Relaxed structures: amorphous Sb22Te49Se29

A learned potential made each cell by melting and quenching, and DFT then relaxed it at 0 K.

A cell of the glass, with its volume free (22 Sb, 29 Se and 49 Te atoms), relaxed in r2SCAN+rVV10:
100
Lattice="14.973 0 0 0 14.973 0 0 0 14.973" pbc="T T T"
Te 11.617 3.467 0.003
Te 6.798 7.379 0.707
Te 4.246 13.059 0.886
Te 11.095 6.769 0.952
Te 1.419 0.684 1.346
Te 0.171 7.63 1.373
Te 2.981 7.732 1.482
Se 11.081 9.287 1.594
Te 10.929 14.674 1.62
Se 6.414 12.096 1.73
Te 4.44 0.903 1.767
Te 7.096 4.859 1.833
Sb 14.139 10.767 2.041
Te 7.41 1.378 2.265
Sb 0.998 3.401 2.34
Te 3.885 3.995 2.411
Se 1.665 11.421 2.512
Te 12.006 2.866 2.715
Se 13.498 13.136 3.297
Se 7.861 8.604 3.541
Te 8.152 14.097 3.736
Te 12.503 5.408 3.842
Te 0.266 6.203 3.89
Te 5.518 11.057 4.006
Sb 1.304 13.438 4.067
Te 3.479 7.43 4.17
Sb 10.435 8.777 4.164
Se 13.732 9.625 4.412
Se 4.245 13.26 4.539
Te 8.513 4.619 4.559
Se 10.224 11.321 4.644
Se 0.884 2.3 4.727
Te 4.169 4.583 5.223
Se 11.814 0.337 5.256
Sb 12.722 11.824 5.439
Sb 7.382 7.07 5.639
Te 1.859 9.69 5.79
Te 5.592 2.201 5.9
Te 9.359 0.021 5.996
Te 0.121 4.171 6.329
Te 0.915 12.23 6.68
Te 4.443 9.719 6.876
Se 9.346 7.997 6.954
Te 13.703 7.582 7.126
Te 3.558 0.894 7.204
Te 9.695 3.935 7.165
Sb 7.684 10.938 7.176
Sb 4.208 12.996 7.176
Sb 12.512 1.98 7.251
Se 6.78 13.401 7.377
Se 14.791 0.623 7.597
Te 11.712 6.034 8.19
Te 10.102 11.809 8.434
Te 7.61 2.537 8.464
Te 1.966 4.461 8.509
Sb 13.257 13.805 8.653
Sb 1.809 7.298 8.829
Te 13.354 9.828 8.889
Sb 6.16 5.157 8.991
Se 11.323 0.545 9.095
Se 7.158 9.624 9.458
Te 13.122 4.089 9.811
Se 1.661 10.718 9.945
Sb 4.496 9.932 9.958
Se 4.059 7.322 10.197
Se 4.834 13.145 10.205
Te 11.047 9.356 10.28
Sb 5.18 0.854 10.423
Se 8.026 6.225 10.371
Sb 1.936 13.476 10.37
Se 2.635 1.43 10.637
Te 9.014 12.992 10.682
Te 8.972 2.288 11.003
Se 0.275 7.178 10.972
Se 5.205 4.021 11.11
Se 14.258 13.849 11.053
Te 10.978 4.256 11.504
Sb 0.035 9.697 11.688
Te 8.25 10.618 11.988
Te 12.059 7.46 12.22
Te 14.773 2.253 12.479
Sb 7.31 4.896 12.518
Sb 11.95 12.631 12.748
Se 11.399 0.216 12.815
Sb 4.943 13.008 12.948
Se 5.539 0.828 12.989
Se 2.256 13.29 12.973
Te 2.183 5.621 13.119
Te 4.523 10.028 13.101
Sb 2.468 1.282 13.332
Se 5.725 6.834 13.396
Te 9.604 7.375 13.635
Se 7.982 13.772 13.838
Te 1.885 9.729 13.906
Te 14.651 4.567 14.007
Te 3.76 3.749 14.337
Te 9.551 11.809 14.461
Se 13.829 12.918 14.528
Sb 13.087 0.549 14.838
Sb 9.192 0.991 14.817

A cell of the glass, with its volume free (22 Sb, 29 Se and 49 Te atoms), relaxed in r2SCAN+rVV10:
100
Lattice="14.9395 0 0 0 14.9395 0 0 0 14.9395" pbc="T T T"
Te 7.728 0.866 0.024
Te 1.625 3.4 0.245
Te 7.116 6.928 0.295
Se 0.33 8.903 0.926
Te 13.203 11.695 0.882
Se 9.839 1.971 0.976
Sb 2.201 7.023 1.186
Te 11.304 9.526 1.189
Sb 2.396 10.906 1.219
Sb 11.47 14.797 1.177
Se 4.035 8.878 1.336
Te 1.57 14.38 1.303
Te 4.31 4.572 1.495
Te 13.853 5.264 1.505
Te 5.21 12.245 1.594
Se 9.454 13.212 1.771
Te 9.823 6.75 1.947
Te 5.708 2.334 2.453
Te 1.292 2.118 2.683
Sb 4.087 14.459 3.291
Te 12.351 6.843 3.36
Te 5.761 7.105 3.717
Se 7.902 9.772 3.715
Te 0.125 4.531 3.974
Sb 10.278 10.885 4.02
Te 0.052 14.034 4.014
Te 7.401 3.56 4.347
Te 1.769 6.838 4.299
Se 6.562 14.084 4.347
Sb 12.182 2.39 4.491
Te 14.782 9.542 4.461
Se 10.146 0.753 4.613
Sb 8.749 7.493 4.592
Te 2.694 12.403 4.718
Te 13.354 11.919 4.787
Te 5.317 11.307 5.061
Se 11.092 8.742 5.298
Te 4.089 8.769 5.327
Te 3.649 1.711 5.477
Te 11.186 4.881 5.643
Sb 5.312 5.016 5.583
Se 9.246 12.036 6.252
Sb 6.311 0.732 6.445
Sb 10.874 14.009 6.568
Se 13.088 1.588 6.78
Te 1.032 9.358 7.04
Te 1.915 0.58 7.276
Te 0.226 3.003 7.413
Se 6.841 6.079 7.359
Te 13.606 5.633 7.667
Te 1.088 11.969 7.811
Se 5.204 13.737 7.783
Te 9.623 3.846 8.009
Se 6.367 9.707 8.126
Se 9.497 7.897 8.445
Sb 4.936 7.577 8.453
Sb 11.238 9.848 8.549
Te 8.926 14.663 8.528
Se 5.3 2.965 8.588
Te 2.832 4.473 9.22
Te 12.941 14.064 9.541
Sb 4.129 0.405 9.626
Te 10.441 1.725 9.668
Sb 11.081 5.963 9.687
Sb 4.099 11.489 9.654
Se 14.206 11.849 9.721
Te 0.506 6.298 9.764
Se 12.784 8.515 10.31
Te 14.846 0.925 10.455
Sb 7.509 9.258 10.5
Se 2.725 9.369 10.499
Se 10.274 11.278 10.526
Sb 6.815 2.921 10.716
Se 5.899 7.176 10.898
Se 6.32 0.413 11.103
Se 3.056 13.431 11.102
Se 12.331 3.805 11.192
Te 2.663 2.799 11.431
Se 9.185 5.951 11.545
Se 5.917 11.171 11.545
Sb 14.483 4.878 12.176
Sb 11.387 9.54 12.257
Sb 4.165 8.978 12.665
Te 5.034 3.826 12.786
Te 13.497 11.382 13.039
Te 14.837 0.073 13.117
Te 10.149 4.127 13.094
Se 8.895 14.279 13.093
Se 2.414 6.888 13.221
Sb 0.472 8.839 13.187
Te 11.408 14.774 13.225
Se 8.307 8.398 13.394
Se 2.405 10.972 13.538
Te 13.087 6.891 13.596
Te 5.211 13.544 14.042
Te 7.554 4.291 14.427
Te 13.936 2.331 14.46
Te 3.665 0.817 14.639
Sb 9.744 11.653 14.682
Te 7.243 10.362 14.825

A cell of the glass, with its volume free (22 Sb, 29 Se and 49 Te atoms), relaxed in r2SCAN+rVV10:
100
Lattice="14.9941 0 0 0 14.9941 0 0 0 14.9941" pbc="T T T"
Se 0.621 6.29 0.233
Sb 3.987 13.982 0.231
Te 6.315 12.423 1.041
Te 13.728 13.777 1.031
Se 9.647 2.323 1.065
Se 12.423 4.563 1.056
Sb 13.239 7.665 1.093
Se 3.848 9.133 1.063
Te 9.978 12.047 1.511
Se 5.959 2.373 1.602
Te 2.02 3.495 1.61
Se 2.066 12.772 1.553
Se 14.784 9.883 1.671
Te 13.884 1.363 1.983
Te 7.904 5.906 2.207
Sb 1.666 7.919 2.402
Sb 7.638 0.614 2.607
Sb 10.657 3.821 2.933
Te 3.36 1.483 2.982
Te 10.851 8.022 2.977
Te 4.273 10.671 3.142
Se 14.374 6.644 3.262
Te 3.157 5.402 3.364
Te 6.948 9.786 3.596
Se 9.79 13.502 3.651
Se 5.599 14.252 3.747
Sb 6.468 4.008 3.757
Te 12.631 10.811 3.793
Se 12.233 1.716 3.906
Te 14.291 12.941 4.466
Se 8.344 2.275 4.552
Te 1.229 0.795 4.702
Sb 14.453 3.689 4.933
Te 2.517 9.231 4.855
Sb 12.646 7.912 5.183
Te 10.288 11.444 5.302
Se 7.847 6.057 5.442
Sb 5.935 7.745 5.398
Sb 6.699 12.839 5.606
Te 1.706 5.347 5.878
Se 4.361 11.846 6.041
Te 12.192 5.182 6.072
Te 4.968 2.228 6.543
Te 0.412 12.012 6.839
Te 10.683 14.609 6.909
Se 10.843 9.018 7.053
Te 2.438 1.416 7.19
Te 14.119 1.984 7.238
Se 7.005 9.117 7.374
Te 6.463 0.126 7.552
Te 0.069 8.849 7.604
Te 11.226 2.238 7.758
Se 4.533 5.951 7.87
Sb 4.793 10.054 8.437
Te 9.826 5.835 8.548
Sb 3.981 13.645 8.537
Te 0.42 6.184 8.588
Te 13.226 12.227 8.576
Te 8.572 3.418 8.723
Sb 12.568 9.453 8.937
Te 9.304 13.408 8.973
Sb 6.598 6.646 9.286
Se 12.244 5.337 9.383
Se 5.919 12.098 9.573
Te 2.944 7.09 9.666
Se 2.057 11.982 9.837
Te 14.246 0.045 10.21
Te 14.861 2.736 10.265
Se 3.61 0.48 10.414
Te 8.988 9.836 10.46
Se 5.35 8.48 10.658
Se 11.063 12.776 10.739
Se 6.318 4.778 11.209
Sb 0.165 10.124 11.312
Te 6.596 0.445 11.353
Te 11.417 0.402 11.484
Te 9.322 7.351 11.659
Sb 1.826 13.861 11.693
Te 12.178 5.352 11.99
Te 10.347 3.232 12.277
Se 2.327 8.927 12.308
Sb 3.789 3.199 12.352
Se 13.715 8.203 12.586
Sb 0.885 6.725 12.683
Sb 8.645 11.54 12.751
Te 8.902 0.382 12.966
Te 14.674 3.345 13.049
Te 3.927 12.268 12.991
Sb 6.266 6.552 13.122
Se 14.769 12.014 13.059
Se 5.709 1.744 13.398
Se 10.762 10.386 13.829
Te 1.808 1.612 13.924
Te 3.892 5.365 14.187
Te 6.701 10.215 14.345
Te 9.796 8.044 14.377
Sb 11.885 2.384 14.632
Te 8.18 5.017 14.561
Sb 1.734 10.876 14.708
Te 11.246 13.821 14.776

A cell of the glass, with its volume free (22 Sb, 29 Se and 49 Te atoms), relaxed in r2SCAN+rVV10:
100
Lattice="14.9827 0 0 0 14.9827 0 0 0 14.9827" pbc="T T T"
Te 3.873 10.486 0.006
Sb 0.812 1.099 0.059
Sb 7.588 9.439 0.067
Te 9.758 1.109 0.402
Se 13.47 2.354 0.371
Te 3.7 14.34 0.815
Te 1.341 9.087 0.908
Se 8.475 7.241 1.079
Sb 1.385 12.612 1.324
Sb 12.418 0.238 1.558
Te 11.332 5.201 1.591
Sb 11.837 8.598 1.567
Te 2.264 3.048 1.769
Te 4.487 5.673 2.126
Te 14.332 7.209 2.084
Te 13.329 11.044 2.222
Te 6.937 13.063 2.404
Se 0.036 14.582 2.484
Se 5.257 8.075 2.675
Te 11.223 12.752 2.745
Te 8.642 0.288 2.773
Se 3.598 0.932 2.798
Te 8.66 10.938 3.219
Se 9.503 4.838 3.364
Sb 13.439 3.489 3.549
Te 3.596 11.447 3.643
Se 11.589 1.713 3.679
Sb 8.536 7.276 3.715
Sb 6.191 3.991 3.865
Sb 2.982 8.636 3.919
Se 10.925 8.599 3.977
Te 1.113 5.023 5.236
Se 12.069 4.902 5.344
Te 0.211 2.005 5.436
Se 4.296 2.868 5.37
Te 7.12 9.95 5.381
Sb 5.694 0.628 5.522
Se 6.851 5.659 5.605
Te 8.325 1.795 5.842
Se 0.474 9.248 5.779
Sb 0.015 11.822 5.831
Se 13.646 14.883 5.814
Te 2.807 12.396 6.1
Se 4.211 8.316 6.255
Te 10.274 13.636 6.263
Se 11.568 11.408 6.549
Te 6.384 12.184 6.759
Te 13.987 5.537 6.886
Te 9.843 8.097 7.407
Te 11.895 0.868 7.494
Sb 3.696 5.389 7.629
Sb 2.297 9.248 7.748
Sb 2.951 1.319 8.031
Se 5.341 0.298 8.057
Te 14.03 2.83 8.239
Te 8.031 3.019 8.289
Te 8.364 13.516 8.399
Se 0.053 11.963 8.469
Se 1.667 6.818 8.647
Te 10.32 5.716 8.702
Se 13.379 8.861 8.692
Sb 0.01 14.589 8.912
Sb 12.173 11.104 9.139
Te 5.917 6.381 9.218
Se 3.195 3.493 9.423
Te 5.473 9.067 9.4
Te 9.623 9.595 9.694
Te 9.378 1.122 9.916
Se 2.353 14.711 10.029
Te 12.201 3.724 10.346
Sb 11.919 7.679 10.592
Se 13.437 13.957 10.866
Te 14.064 5.648 11.274
Te 7.538 12.323 11.283
Se 5.197 0.994 11.508
Te 1.799 7.633 11.598
Te 10.174 13.208 11.618
Te 8.089 3.975 11.659
Se 5.152 9.218 11.951
Te 0.58 10.041 12
Se 0.43 1.99 12.459
Te 4.291 5.024 12.473
Sb 13.018 1.027 12.56
Sb 7.535 1.303 12.592
Te 7.435 7.892 12.562
Te 12.867 9.589 12.604
Te 3.322 12.03 12.753
Se 10.24 6.82 13.051
Sb 4.003 2.257 13.435
Te 0.766 13.083 13.506
Sb 6.732 5.118 13.926
Te 10.139 4.465 14.016
Te 6.97 12.957 13.992
Te 13.797 6.36 14.245
Se 12.945 13.868 14.167
Te 2.882 7.183 14.396
Se 9.988 10.239 14.398
Te 1.16 4.915 14.48
Sb 9.805 12.874 14.457
Se 6.208 2.388 14.833

A cell of the glass, with its volume free (22 Sb, 29 Se and 49 Te atoms), relaxed in r2SCAN+rVV10:
100
Lattice="14.9042 0 0 0 14.9042 0 0 0 14.9042" pbc="T T T"
Te 0.709 13.097 0.126
Sb 13.002 9.151 0.216
Sb 4.481 14.819 0.292
Te 1.983 7.974 0.508
Se 2.93 11.773 0.674
Te 14.649 6.441 1.088
Se 7.895 10.744 1.232
Te 6.556 6.718 1.263
Sb 5.645 9.417 1.541
Sb 6.893 2.482 1.653
Te 10.961 3.13 1.713
Te 10.722 7.582 1.687
Te 3.048 4.107 1.941
Se 6.637 14.783 1.854
Te 1.805 1.536 1.999
Te 13.779 2.455 2.223
Se 14.546 10.536 2.636
Te 10.157 14.472 2.584
Se 2.878 8.467 2.803
Sb 2.201 11.171 3.158
Sb 12.445 12.736 3.156
Se 5.109 3.28 3.489
Te 0.831 13.813 3.468
Te 13.968 8.163 3.748
Se 1.728 5.156 3.898
Se 10.876 10.696 3.852
Te 6.76 6.232 4.019
Se 4.844 12.317 4.083
Te 4.458 14.886 4.088
Te 8.294 8.586 4.372
Te 10.455 5.083 4.506
Sb 8.813 12.999 4.523
Te 13.314 5.353 4.617
Te 7.756 2.604 4.769
Sb 10.881 2.109 5.133
Te 13.769 1.802 5.394
Te 4.728 9.092 5.729
Se 12.871 13.129 5.73
Te 2.163 14.844 5.696
Te 7.465 0.193 6.174
Te 3.029 5.098 6.16
Sb 1.94 8.527 6.244
Se 13.62 9.059 6.237
Se 1.604 11.157 6.253
Sb 11.632 10.753 6.369
Te 10.3 14.257 6.594
Sb 4.166 11.732 6.666
Te 9.415 8.506 6.912
Te 13.715 5.736 7.311
Sb 10.29 5.553 7.401
Se 10.805 2.833 7.734
Te 1.95 3.016 7.707
Se 7.678 5.383 7.651
Se 7.399 11.527 7.887
Sb 13.678 2.972 8.019
Se 5.404 2.505 8.288
Sb 6.445 9.083 8.488
Se 14.664 14.659 8.613
Te 4.376 6.459 8.817
Te 1.979 7.817 9.036
Sb 1.798 13.135 9.168
Sb 7.653 3.376 9.339
Te 12.209 8.425 9.326
Se 10.783 11.979 9.54
Se 4.424 10.382 9.608
Te 0.08 10.856 9.597
Sb 6.056 12.493 9.908
Sb 3.881 3.736 10.107
Se 8.075 14.765 10.147
Te 3.837 0.627 10.224
Se 11.531 0.673 10.475
Te 10.668 6.289 10.505
Te 12.856 4.608 10.854
Te 8.171 8.847 10.941
Te 13.878 14.736 11.181
Se 6.32 4.366 11.315
Se 0.807 3.267 11.449
Te 11.493 10.142 11.37
Sb 10.038 13.592 11.421
Se 2.187 13.948 11.592
Te 1.301 9.788 11.811
Te 0.663 5.776 11.972
Te 7.49 11.258 12.083
Sb 6.598 0.968 12.189
Te 10.186 2.797 12.353
Te 5.476 7.379 12.654
Se 12.248 7.857 12.976
Te 3.255 5.681 13.214
Se 5.668 13.625 13.184
Te 14.339 11.25 13.285
Te 8.964 5.136 13.481
Te 1.447 2.221 13.885
Te 8.879 0.963 13.992
Se 4.676 9.436 13.979
Te 12.785 14.413 14.211
Te 13.586 2.137 14.294
Se 5.037 2.403 14.496
Sb 9.37 9.262 14.643
Sb 11.427 5.462 14.808
Se 11.158 11.134 14.852

A cell of the glass, with its volume free (22 Sb, 29 Se and 49 Te atoms), relaxed in r2SCAN+rVV10:
100
Lattice="15.017 0 0 0 15.017 0 0 0 15.017" pbc="T T T"
Te 8.038 6.501 0.224
Te 6.148 9.962 0.205
Sb 1.213 5.236 0.333
Te 4.501 6.418 0.364
Se 14.339 3.356 0.548
Te 10.797 6.713 0.499
Te 6.436 2.264 0.7
Te 1.148 8.802 0.729
Se 0.95 14.63 0.799
Te 12.072 1.304 1.046
Te 8.372 10.792 1.625
Te 13.754 10.968 1.614
Se 9.962 14.942 1.597
Te 2.634 2.957 2.075
Te 4.895 4.371 2.381
Se 2.669 11.387 2.669
Sb 5.082 12.48 2.782
Te 9.346 4.905 2.958
Te 11.437 11.75 3.023
Se 3.843 14.813 2.96
Sb 13.663 3.394 3.063
Te 13.477 8.39 3.07
Te 4.573 8.531 3.228
Sb 1.474 13.667 3.18
Sb 8.185 1.663 3.369
Se 6.778 7.334 3.612
Se 0.499 5.231 3.752
Te 12.41 14.177 3.986
Se 7.357 14.262 3.954
Se 14.897 1.519 4.411
Te 14.865 10.212 4.695
Sb 7.776 9.581 4.865
Se 6.246 2.627 5.183
Te 10.737 4.216 5.216
Te 13.682 6.378 5.222
Se 10.123 8.369 5.188
Sb 1.887 3.104 5.308
Te 2.914 7.526 5.321
Te 10.143 1.543 5.59
Se 5.54 12.074 5.684
Se 9.387 12.11 5.732
Te 4.303 5.243 5.777
Sb 5.492 15.012 5.759
Sb 11.408 10.574 6.093
Te 13.007 13.484 6.573
Se 8.07 5.484 6.739
Te 0.78 12.726 6.703
Se 2.771 1.201 7.023
Te 14.584 8.527 7.002
Te 3.612 11.037 6.962
Se 6.854 9.047 7.23
Se 0.597 4.199 7.37
Sb 7.76 2.578 7.475
Se 6.93 0.092 7.96
Sb 9.167 7.905 7.97
Sb 14.027 1.255 8.299
Sb 6.041 5.998 8.256
Te 12.374 3.576 8.368
Te 8.564 12.327 8.589
Te 14.73 10.952 8.727
Sb 2.426 3.041 8.847
Se 5.848 3.501 9.042
Se 11.74 7.052 9.004
Te 10.49 10.368 8.969
Se 2.882 8.346 9.344
Se 3.919 12.025 9.31
Se 12.446 14.774 9.742
Te 10.033 2.933 9.781
Sb 14.638 6.468 9.968
Se 0.649 1.781 10.316
Te 7.867 7.279 10.481
Te 5.522 10.389 10.551
Sb 1.681 10.112 10.794
Te 2.373 6.245 10.927
Se 14.341 8.913 10.993
Se 7.333 12.11 11.044
Sb 10.592 6.023 11.085
Te 7.643 0.927 11.382
Sb 0.22 13.741 11.39
Sb 11.966 1.453 11.69
Te 5.105 1.827 11.799
Te 13.447 4.968 12.054
Te 2.976 13.76 12.17
Te 9.114 9.942 12.549
Se 10.596 14.478 12.681
Te 2.057 3.867 12.965
Se 14.393 0.582 13.073
Te 8.143 4.767 13.064
Te 11.252 8.183 13.079
Te 4.805 4.688 13.182
Se 14.692 11.876 13.164
Te 3.003 9.346 13.669
Te 14.543 7.109 14.063
Sb 8.728 0.706 14.151
Te 10.209 3.117 14.311
Te 4.447 0.817 14.382
Te 9.85 11.79 14.442
Sb 2.467 12.127 14.43
Te 5.431 12.665 14.763
Sb 13.656 13.796 14.891
